Relaxed crystal structures

TlGa(SeO4)2 (P321), relaxed in r2SCAN:
{"group": "P321", "cell": {"a": 4.996, "c": 8.611}, "sites": [["Tl", "1a", 0, 0, 0], ["Ga", "1b", 0, 0, 0.5], ["Se", "2d", "1/3", "2/3", 0.2898], ["O", "2d", "1/3", "2/3", 0.1018], ["O", "6g", 0.0558, 0.7287, 0.3514]]}

GaTa(BO3)2 (R-3), relaxed in r2SCAN:
{"group": "R-3", "cell": {"a": 5.04, "c": 16.743}, "sites": [["Ga", "3a", 0, 0, 0], ["Ta", "3b", 0, 0, 0.5], ["B", "6c", 0, 0, 0.2346], ["O", "18f", 0.0279, 0.4517, 0.9018]]}

Na3Y2GaO6 (C2/m), relaxed in r2SCAN:
{"group": "C2/m", "cell": {"a": 5.649, "b": 9.812, "c": 5.774, "beta": 108.63}, "sites": [["Ga", "2a", 0, 0, 0], ["Y", "4g", 0, 0.3327, 0], ["Na", "2d", 0, 0.5, 0.5], ["Na", "4h", 0, 0.1554, 0.5], ["O", "4i", 0.7602, 0, 0.2041], ["O", "8j", 0.2225, 0.1539, 0.2097]]}

Ra2GaSbO6 (Fm-3m), relaxed in r2SCAN:
{"group": "Fm-3m", "cell": {"a": 8.182}, "sites": [["Ra", "8c", 0.25, 0.25, 0.25], ["Ga", "4a", 0, 0, 0], ["Sb", "4b", 0.5, 0.5, 0.5], ["O", "24e", 0.2523, 0, 0]]}

Ra2GaPaO6 (Fm-3m), relaxed in r2SCAN:
{"group": "Fm-3m", "cell": {"a": 8.463}, "sites": [["Ra", "8c", 0.25, 0.25, 0.25], ["Ga", "4a", 0, 0, 0], ["Pa", "4b", 0.5, 0.5, 0.5], ["O", "24e", 0.2418, 0, 0]]}

K3Sc2GaO6 (C2/m), relaxed in r2SCAN:
{"group": "C2/m", "cell": {"a": 5.47, "b": 9.475, "c": 6.354, "beta": 106.68}, "sites": [["Ga", "2a", 0, 0, 0], ["Sc", "4g", 0, 0.3333, 0], ["K", "2d", 0, 0.5, 0.5], ["K", "4h", 0, 0.166, 0.5], ["O", "4i", 0.7359, 0, 0.1763], ["O", "8j", 0.2202, 0.1614, 0.1764]]}

NaCa4GaO6 (C2/m), relaxed in r2SCAN:
{"group": "C2/m", "cell": {"a": 5.754, "b": 9.798, "c": 5.714, "beta": 109.65}, "sites": [["Ga", "2a", 0, 0, 0], ["Ca", "4g", 0, 0.3352, 0], ["Na", "2d", 0, 0.5, 0.5], ["Ca", "4h", 0, 0.1673, 0.5], ["O", "4i", 0.7912, 0, 0.2133], ["O", "8j", 0.232, 0.1584, 0.2363]]}

Ra2GaNbO6 (Fm-3m), relaxed in r2SCAN:
{"group": "Fm-3m", "cell": {"a": 8.177}, "sites": [["Ra", "8c", 0.25, 0.25, 0.25], ["Ga", "4a", 0, 0, 0], ["Nb", "4b", 0.5, 0.5, 0.5], ["O", "24e", 0.253, 0, 0]]}
